Relaxed structures: P6/mmm YGa2(0001) on P63mc AlN(0001)A

7 cells of YGa2(0001) on 12 of AlN(0001)A, with [1-540] along [1-100]; the film is strained by −2.5% and −2.5% in the plane and +2.6% along its normal. The learned potential PET-MAD placed the film on the substrate, for up to three pairs of terminations. DFT then relaxed up to 6 Å on each side of the interface, with the rest of the substrate held and the rest of the film rigid, and the same atoms of each slab alone.

The strained slab of P6/mmm YGa2(0001) alone (42 Ga and 21 Y atoms), relaxed in r2SCAN+rVV10:
63
Lattice="0 10.7442 0 -9.3047 -5.3721 0 0 0 24" pbc="T T F"
Ga -7.303 -4.199 6.878
Ga -9.084 -2.652 6.905
Ga -4.644 -1.129 6.882
Ga -8.632 -0.362 6.882
Ga -2.437 -0.35 6.904
Ga -6.425 0.418 6.903
Ga -1.986 1.94 6.885
Ga -5.973 2.708 6.883
Ga -3.767 3.488 6.902
Ga -7.754 4.255 6.902
Ga -3.315 5.777 6.878
Ga -1.108 6.557 6.902
Ga -5.096 7.325 6.902
Ga -0.657 8.847 6.881
Y -6.864 -1.89 8.802
Y -0.218 0.412 8.802
Y -4.207 1.18 8.802
Y -8.194 1.948 8.801
Y -1.548 4.251 8.801
Y -5.536 5.018 8.801
Y -2.877 8.086 8.801
Ga -7.307 -4.194 10.875
Ga -4.649 -1.124 10.875
Ga -8.636 -0.356 10.873
Ga -1.99 1.946 10.874
Ga -5.978 2.714 10.874
Ga -3.319 5.783 10.875
Ga -0.661 8.853 10.874
Ga -9.082 -2.655 11.014
Ga -2.436 -0.353 11.013
Ga -6.424 0.414 11.014
Ga -3.765 3.484 11.014
Ga -7.753 4.252 11.014
Ga -1.107 6.554 11.014
Ga -5.094 7.321 11.013
Y -6.866 -1.887 13.018
Y -0.22 0.416 13.018
Y -4.207 1.183 13.018
Y -8.195 1.951 13.018
Y -1.549 4.253 13.018
Y -5.537 5.02 13.018
Y -2.878 8.09 13.018
Ga -7.31 -4.188 15.117
Ga -9.082 -2.654 15.109
Ga -4.652 -1.119 15.117
Ga -8.639 -0.351 15.117
Ga -2.436 -0.352 15.109
Ga -6.424 0.416 15.109
Ga -1.993 1.951 15.117
Ga -5.981 2.719 15.117
Ga -3.765 3.486 15.109
Ga -7.753 4.253 15.109
Ga -3.322 5.788 15.117
Ga -1.107 6.555 15.109
Ga -5.095 7.323 15.109
Ga -0.664 8.858 15.117
Y -6.871 -1.886 17.093
Y -0.225 0.416 17.093
Y -4.213 1.184 17.093
Y -8.2 1.951 17.093
Y -1.554 4.254 17.093
Y -5.542 5.021 17.093
Y -2.884 8.091 17.093
